Relaxed structures from a DFT study of the reaction Al* + WF6(g) → [1 W in Al's place, with 3 F adsorbed]* + AlF3(g) at a top Al atom (originally bonded to 3 O) on bare α-Al2O3(0001)

They can include metastable forms and reference structures, such as a clean host or a free molecule. Learned potentials proposed many of the starting structures, and made any amorphous part.

A slab (Al55F3O84W), relaxed in r2SCAN+rVV10 with the first 35 atoms held:
143
Lattice="12.5758 0 0 -6.2879 10.891 0 0 0 27.5" pbc="T T F"
Al 0.001 0 6
Al 8.085 1.556 6
Al 3.594 3.112 6
Al -0.897 4.668 6
Al 7.187 6.224 6
Al 2.696 7.78 6
Al -1.796 9.335 6
O 11.002 0.59 6.137
O 1.299 1.069 6.137
O 3.871 1.453 6.137
O 6.511 2.146 6.137
O 9.383 2.625 6.137
O -0.621 3.009 6.137
O 2.019 3.702 6.137
O 4.892 4.181 6.137
O 7.464 4.565 6.137
O -2.472 5.258 6.137
O 0.401 5.737 6.137
O 2.972 6.121 6.137
O 5.612 6.814 6.137
O -4.091 7.293 6.137
O -1.519 7.677 6.137
O 1.121 8.369 6.137
O 3.994 8.848 6.137
O 6.565 9.233 6.137
O -3.37 9.925 6.137
O -0.498 10.404 6.137
O 2.074 10.789 6.137
Al 5.391 1.038 7.002
Al 0.899 2.594 7.002
Al 8.984 4.149 7.002
Al 4.492 5.705 7.002
Al 0.001 7.261 7.002
Al -4.491 8.817 7.002
Al 3.594 10.373 7.002
Al 2.696 0.517 7.283
Al 10.781 2.075 7.284
Al 6.29 3.629 7.276
Al 1.795 5.189 7.28
Al -2.692 6.743 7.285
Al 5.389 8.3 7.284
Al 0.898 9.853 7.285
O 4.274 0.06 8.283
O 6.793 0.556 8.277
O 9.603 0.932 8.281
O -0.215 1.613 8.286
O 2.291 2.112 8.27
O 5.103 2.488 8.271
O 7.875 3.175 8.282
O 10.385 3.67 8.288
O 0.607 4.044 8.277
O 3.369 4.736 8.264
O 5.895 5.234 8.272
O 8.699 5.602 8.282
O -1.114 6.288 8.276
O 1.398 6.788 8.277
O 4.205 7.162 8.287
O 6.971 7.847 8.281
O -3.089 8.344 8.29
O -0.285 8.711 8.276
O 2.486 9.396 8.287
O 5 9.891 8.289
O -4.777 10.267 8.29
Al 3.579 3.11 9.136
Al 7.187 6.232 9.14
Al 8.097 1.544 9.161
Al -0.894 4.676 9.169
Al 2.683 7.781 9.189
Al -1.785 9.333 9.188
Al -6.284 10.887 9.186
Al 5.379 1.017 9.6
Al 0.887 2.587 9.585
Al 9.005 4.143 9.619
Al 4.467 5.738 9.587
Al 0.009 7.269 9.585
Al -4.48 8.827 9.593
Al 3.598 10.355 9.594
O 6.714 2.044 10.425
O 4.687 4.096 10.392
O 8.383 0.107 10.475
O 11.179 0.465 10.484
O 1.118 0.975 10.492
O 3.871 1.682 10.455
O 9.184 2.529 10.502
O -0.627 3.213 10.474
O 2.178 3.593 10.457
O 7.465 4.77 10.462
O -2.289 5.152 10.474
O 0.211 5.646 10.474
O 2.959 6.345 10.458
O 5.801 6.676 10.492
O 8.31 7.185 10.468
O -1.5 7.887 10.476
O 1.296 8.265 10.486
O 3.824 8.739 10.502
O 6.589 9.422 10.505
O -3.188 9.825 10.503
O -0.683 10.295 10.462
Al 6.241 3.615 11.178
Al -2.664 6.754 11.437
Al 2.731 0.536 11.506
Al 10.769 2.06 11.451
Al 1.793 5.197 11.463
Al 5.389 8.262 11.512
Al 0.896 9.874 11.486
Al 3.574 3.128 11.701
Al -0.93 4.676 11.744
Al 7.203 6.204 11.703
Al 8.097 1.572 11.76
Al 2.71 7.762 11.781
Al -1.779 9.386 11.789
Al -6.276 10.886 11.771
O 5.155 2.735 12.488
F -2.012 3.538 12.545
O 3.209 4.652 12.547
F 8.708 5.813 12.529
O 6.935 0.485 12.567
O 9.611 1.157 12.626
O -0.405 1.534 12.618
O 2.488 2.031 12.628
O 0.593 4.252 12.612
O 6.086 5.058 12.636
O -1.325 6.185 12.619
O 1.562 6.668 12.631
O 6.815 7.693 12.638
O -2.914 8.226 12.609
O -0.27 8.92 12.638
O 2.311 9.307 12.629
O 5.176 9.768 12.641
O -4.751 10.478 12.644
O 4.155 0.038 12.654
O 7.644 3.101 12.734
O 4.232 7.286 12.655
Al 0.9 2.599 12.768
Al -0.018 7.254 12.772
Al -4.49 8.812 12.769
Al 3.602 10.384 12.785
Al 4.452 5.658 13.136
Al 5.43 1.088 13.167
W 6.522 3.608 14.08
O 5.949 1.998 14.7
F 4.874 4.82 14.68
O 7.522 4.243 15.293
